Relaxed structures: Fm-3m Pt(111) on P4/nmm Ta2Se(001)

5 cells of Pt(111) on 3 of Ta2Se(001), with [1-21] along [110]; the film is strained by +2.6% and −1.2% in the plane and −0.8% along its normal. The learned potential PET-MAD placed the film on the substrate, for up to three pairs of terminations. DFT then relaxed up to 6 Å on each side of the interface, with the rest of the substrate held and the rest of the film rigid, and the same atoms of each slab alone.

The interface (Pt30Se12Ta24), relaxed in r2SCAN+rVV10:
66
Lattice="3.3664 3.3664 0 -6.7328 3.3664 0 0 0 44.8" pbc="T T F"
Se -3.369 1.685 7.072
Se -0.003 1.685 7.072
Se -3.369 5.052 7.072
Ta -5.053 3.363 8.28
Ta -1.686 3.363 8.28
Ta 1.68 3.363 8.28
Ta -3.365 1.684 9.883
Ta 0.001 1.684 9.883
Ta -3.365 5.05 9.883
Ta -5.05 3.366 11.402
Ta -1.683 3.366 11.402
Ta 1.683 3.366 11.402
Ta -3.366 1.683 13.029
Ta 0 1.683 13.029
Ta -3.366 5.05 13.029
Se -5.05 3.366 14.242
Se -1.683 3.366 14.242
Se 1.683 3.366 14.242
Se -3.366 1.683 17.019
Se 0 1.683 17.019
Se -3.366 5.05 17.019
Ta -5.05 3.366 18.232
Ta -1.683 3.366 18.232
Ta 1.683 3.366 18.232
Ta -3.366 1.683 19.859
Ta 0 1.683 19.859
Ta -3.366 5.05 19.859
Ta -5.051 3.366 21.377
Ta -1.684 3.366 21.379
Ta 1.682 3.366 21.36
Ta -3.376 1.689 23.118
Ta -0.003 1.684 23.061
Ta -3.362 5.039 23.108
Se -5.058 3.371 24.244
Se 1.682 3.365 24.197
Se -1.68 3.363 24.252
Pt -3.666 1.96 26.552
Pt -1.008 2.665 26.596
Pt -5.707 3.983 26.603
Pt -3.04 4.698 26.559
Pt 1.688 3.323 26.651
Pt -0.47 1.139 28.871
Pt -2.522 3.141 28.863
Pt 0.18 3.825 28.884
Pt -4.518 5.162 28.885
Pt -1.834 5.821 28.866
Pt -2.012 1.601 31.1
Pt 0.681 2.275 31.106
Pt -4.035 3.617 31.099
Pt -1.347 4.292 31.101
Pt -3.359 6.32 31.103
Pt -3.552 2.076 33.316
Pt -0.859 2.749 33.316
Pt 1.834 3.422 33.316
Pt -5.572 4.096 33.316
Pt -2.879 4.769 33.316
Pt -0.397 1.191 35.544
Pt -2.417 3.211 35.544
Pt 0.276 3.884 35.544
Pt -4.437 5.23 35.544
Pt -1.744 5.904 35.544
Pt -1.956 1.653 37.813
Pt 0.737 2.326 37.813
Pt -3.975 3.673 37.813
Pt -1.282 4.346 37.813
Pt -3.302 6.366 37.813

The strained slab of Fm-3m Pt(111) alone (Pt30), relaxed in r2SCAN+rVV10:
30
Lattice="3.3664 3.3664 0 -6.7328 3.3664 0 0 0 25.6" pbc="T T F"
Pt -3.669 1.97 7.233
Pt -0.976 2.644 7.233
Pt 1.717 3.317 7.233
Pt -5.689 3.99 7.233
Pt -2.995 4.663 7.233
Pt -0.499 1.099 9.486
Pt -2.519 3.119 9.486
Pt 0.174 3.792 9.486
Pt -4.539 5.139 9.486
Pt -1.846 5.812 9.486
Pt -2.04 1.583 11.701
Pt 0.653 2.257 11.701
Pt -4.06 3.603 11.701
Pt -1.367 4.276 11.701
Pt -3.387 6.296 11.701
Pt -3.584 2.063 13.913
Pt -0.891 2.737 13.913
Pt 1.802 3.41 13.913
Pt -5.604 4.083 13.913
Pt -2.911 4.757 13.913
Pt -0.429 1.179 16.14
Pt -2.449 3.198 16.14
Pt 0.244 3.872 16.14
Pt -4.469 5.218 16.14
Pt -1.776 5.891 16.14
Pt -1.987 1.641 18.409
Pt 0.706 2.314 18.409
Pt -4.007 3.66 18.409
Pt -1.314 4.334 18.409
Pt -3.334 6.354 18.409
